Relaxed point defects in Ag2Re3Se6 (C2/c)

Each is one defect in a periodic cell, named by the atoms that it adds and removes. Nearby atoms may have rearranged, and its site needn't be the most stable one. Unless it was free, the lattice is the bulk crystal's, which may come from another functional.

One interstitial H atom (Ag16HRe24Se48, charge +1), loosely relaxed in r2SCAN:
89
Lattice="0 -10.1864 0 0.3357 0 12.3476 -17.2044 0 0.1318" pbc="T T T"
Se -1.334 -1.588 0.127
Se -9.948 -6.674 0.195
Re -5.77 -1.483 0.348
Re -14.383 -6.596 0.403
Se -4.216 -9.692 0.689
Se -7.653 -9.959 0.808
Se -12.833 -4.618 0.769
Se -16.277 -4.9 0.883
Re -5.019 -3.864 1.149
Re -13.623 -8.981 1.188
Ag -7.217 -7.483 1.222
Ag -15.97 -2.387 1.279
Re -3.466 -1.768 1.52
Re -12.084 -6.886 1.58
Se -2.744 -4.062 2.239
Se -11.34 -9.183 2.283
Se -6.117 -5.723 2.661
Se -14.722 -0.681 2.681
Se -5.624 -2.083 2.81
Se -14.248 -7.214 2.856
Ag -8.546 -5.466 3.135
Ag 0.003 -5.162 3.067
Ag -17.118 -0.324 3.231
Ag -8.348 -0.023 3.21
Se -2.813 -7.18 3.457
H -11.201 -3.557 3.495
Se -11.42 -1.948 3.461
Se -2.32 -0.631 3.617
Se -10.948 -5.84 3.729
Se -5.681 -9.156 4.043
Se -14.292 -4.105 4.11
Re -4.961 -6.858 4.755
Re -13.574 -1.792 4.79
Ag -1.199 -2.402 5.015
Re -3.406 -8.954 5.127
Ag -9.548 -7.436 5.153
Re -12.014 -3.912 5.198
Se -0.762 -4.872 5.442
Se -9.342 -9.979 5.507
Se -12.812 -9.703 5.606
Se -4.201 -4.596 5.586
Re -2.65 -6.574 5.92
Re -11.247 -1.488 5.96
Se -7.085 -6.669 6.157
Se -15.686 -1.582 6.187
Se -1.155 -8.6 6.294
Se -9.772 -3.523 6.352
Re -5.591 -8.7 6.53
Re -14.203 -3.607 6.582
Se -12.654 -5.578 6.947
Se -4.041 -0.491 6.866
Se -7.483 -0.207 7.01
Se -16.106 -5.294 7.07
Re -4.832 -6.321 7.326
Ag -6.914 -2.636 7.445
Re -13.442 -1.223 7.354
Ag -15.78 -7.808 7.459
Re -3.281 -8.416 7.696
Re -11.891 -3.309 7.747
Se -2.558 -6.118 8.405
Se -11.167 -1.008 8.435
Se -14.53 -9.525 8.844
Se -5.942 -4.477 8.84
Se -5.429 -8.095 8.993
Se -14.044 -2.983 9.035
Ag 0.183 -5.047 9.26
Ag -8.367 -4.762 9.296
Ag -8.282 -10.122 9.373
Ag -16.93 -9.878 9.4
Se -2.641 -3.013 9.639
Se -11.23 -8.09 9.694
Se -2.136 -9.559 9.788
Se -10.765 -4.427 9.867
Se -5.518 -1.033 10.208
Se -14.127 -6.124 10.266
Re -4.797 -3.328 10.929
Re -13.394 -8.42 10.97
Ag -0.977 -7.815 11.203
Ag -9.493 -2.737 11.269
Re -3.243 -1.231 11.298
Re -11.852 -6.323 11.363
Se -0.612 -5.324 11.625
Se -9.197 -0.223 11.687
Se -4.048 -5.59 11.761
Se -12.639 -0.502 11.781
Re -11.091 -8.71 12.147
Re -2.494 -3.614 12.099
Se -6.93 -3.509 12.32
Se -15.527 -8.626 12.356

One interstitial H atom (Ag16HRe24Se48, charge -1), loosely relaxed in r2SCAN:
89
Lattice="0 -10.1864 0 0.3357 0 12.3476 -17.2044 0 0.1318" pbc="T T T"
Se -1.315 -1.562 0.084
Se -9.926 -6.651 0.232
Re -5.763 -1.476 0.331
Re -14.357 -6.555 0.434
Se -4.216 -9.683 0.666
Se -12.801 -4.583 0.801
Se -16.246 -4.847 0.878
Se -7.744 -10.128 1.043
Re -5.003 -3.871 1.108
Re -13.607 -8.943 1.22
Ag -15.958 -2.33 1.278
Ag -7.105 -7.684 1.352
Re -3.445 -1.762 1.484
Re -12.055 -6.851 1.619
Se -2.721 -4.058 2.196
H -8.525 -3.016 2.183
Se -11.336 -9.16 2.307
Se -6.236 -5.691 2.631
Se -14.722 -0.637 2.708
Se -5.572 -2.093 2.786
Se -14.224 -7.173 2.89
Ag 0.082 -5.083 3.088
Ag -8.635 -4.532 3.097
Ag 0.08 -0.28 3.091
Ag -8.649 -1.667 3.278
Se -2.838 -7.166 3.405
Se -11.526 -2.129 3.484
Se -2.326 -0.625 3.594
Se -10.863 -5.758 3.728
Se -5.705 -9.162 3.996
Se -14.35 -4.076 4.134
Re -4.999 -6.847 4.684
Re -13.616 -1.773 4.827
Ag -9.841 -7.72 4.922
Ag -1.122 -2.34 5.018
Re -3.436 -8.934 5.08
Re -12.06 -3.885 5.196
Se -9.265 -0.001 5.236
Se -0.797 -4.843 5.429
Se -4.25 -4.58 5.512
Se -12.817 -9.694 5.625
Re -2.691 -6.548 5.867
Re -11.281 -1.496 5.945
Se -7.129 -6.667 6.078
Se -15.729 -1.563 6.248
Se -1.188 -8.565 6.258
Se -9.803 -3.531 6.345
Re -5.629 -8.683 6.47
Re -14.237 -3.595 6.616
Se -4.072 -0.467 6.825
Se -12.689 -5.575 6.963
Se -7.56 -0.16 6.963
Se -16.133 -5.296 7.058
Re -4.887 -6.298 7.254
Ag -7.044 -2.593 7.446
Re -13.454 -1.21 7.381
Ag -15.749 -7.782 7.49
Re -3.324 -8.384 7.646
Re -11.911 -3.306 7.757
Se -2.614 -6.081 8.351
Se -11.156 -0.995 8.418
Se -5.95 -4.426 8.779
Se -14.526 -9.503 8.887
Se -5.484 -8.069 8.93
Se -14.051 -2.966 9.07
Ag -8.37 -10.037 9.323
Ag 0.206 -5.067 9.261
Ag -8.359 -4.698 9.316
Ag -16.948 -9.829 9.386
Se -2.612 -2.977 9.597
Se -11.209 -8.065 9.725
Se -2.164 -9.508 9.751
Se -10.755 -4.4 9.886
Se -5.523 -1.002 10.2
Se -14.099 -6.089 10.296
Re -4.774 -3.306 10.884
Re -13.376 -8.386 11.003
Ag -0.949 -7.797 11.166
Ag -9.598 -2.612 11.256
Re -3.234 -1.209 11.266
Re -11.823 -6.292 11.397
Se -0.588 -5.31 11.622
Se -4.021 -5.575 11.707
Se -9.124 -0.144 11.703
Se -12.622 -0.468 11.818
Re -2.47 -3.593 12.055
Re -11.073 -8.678 12.182
Se -6.884 -3.517 12.236
Se -15.514 -8.578 12.385

One interstitial H atom (Ag16HRe24Se48, atomic moments summing to 0.8 μB), loosely relaxed in r2SCAN:
89
Lattice="0 -10.1864 0 0.3357 0 12.3476 -17.2044 0 0.1318" pbc="T T T"
Se -1.368 -1.526 0.108
Se -9.946 -6.642 0.203
Re -14.38 -6.542 0.394
Re -5.813 -1.482 0.366
Se -4.284 -9.669 0.694
Se -12.826 -4.568 0.755
Se -16.27 -4.834 0.859
Re -5.029 -3.864 1.126
Se -7.853 -0.054 1.121
Re -13.63 -8.928 1.19
Ag -15.949 -2.333 1.276
Ag -7.188 -7.797 1.501
Re -3.486 -1.741 1.506
Re -12.081 -6.834 1.58
Se -2.739 -4.033 2.21
Se -11.361 -9.14 2.284
Se -6.13 -5.769 2.59
H -8.48 -3.455 2.603
Se -14.723 -0.621 2.684
Se -5.627 -2.118 2.825
Se -14.251 -7.153 2.852
Ag 0.076 -0.284 3.083
Ag -17.106 -5.08 3.217
Ag -8.54 -5.145 3.172
Ag -8.593 -1.84 3.333
Se -2.806 -7.153 3.432
Se -11.447 -2.129 3.448
Se -2.332 -0.613 3.606
Se -10.942 -5.769 3.705
Se -5.68 -9.154 4.014
Se -14.318 -4.045 4.096
Re -4.972 -6.836 4.707
Ag -9.63 -7.645 4.803
Re -13.576 -1.743 4.786
Ag -1.129 -2.34 5.007
Re -3.415 -8.921 5.103
Se -9.222 -10.159 5.214
Re -12.025 -3.86 5.165
Se -0.774 -4.833 5.43
Se -4.227 -4.566 5.53
Se -12.777 -9.668 5.588
Re -2.67 -6.534 5.891
Re -11.245 -1.472 5.915
Se -7.114 -6.648 6.081
Se -15.686 -1.53 6.193
Se -1.174 -8.555 6.289
Se -9.776 -3.517 6.318
Re -5.612 -8.665 6.484
Re -14.207 -3.565 6.575
Se -4.061 -0.449 6.85
Se -12.675 -5.548 6.928
Se -7.547 -0.128 6.96
Se -16.109 -5.255 7.054
Re -4.87 -6.28 7.274
Re -13.425 -1.181 7.341
Ag -6.97 -2.545 7.446
Ag -15.722 -7.744 7.472
Re -3.313 -8.368 7.67
Re -11.889 -3.281 7.724
Se -2.602 -6.063 8.375
Se -11.13 -0.971 8.386
Se -5.946 -4.405 8.787
Se -14.536 -9.499 8.853
Se -5.478 -8.051 8.945
Se -14.031 -2.936 9.028
Ag 0.244 -9.816 9.243
Ag -8.407 -9.993 9.302
Ag 0.214 -5.034 9.257
Ag -8.354 -4.662 9.311
Se -2.658 -2.944 9.621
Se -11.225 -8.06 9.697
Se -2.176 -9.499 9.781
Se -10.759 -4.405 9.844
Se -5.579 -0.988 10.238
Se -14.116 -6.079 10.256
Re -4.812 -3.289 10.91
Re -13.395 -8.376 10.969
Ag -0.964 -7.77 11.173
Ag -9.726 -2.548 11.189
Re -3.288 -1.184 11.293
Re -11.842 -6.282 11.36
Se -0.615 -5.273 11.611
Se -4.034 -5.554 11.715
Se -9.151 -0.127 11.686
Se -12.645 -0.456 11.791
Re -2.504 -3.566 12.074
Re -11.097 -8.666 12.158
Se -15.534 -8.568 12.347
Se -6.926 -3.531 12.287
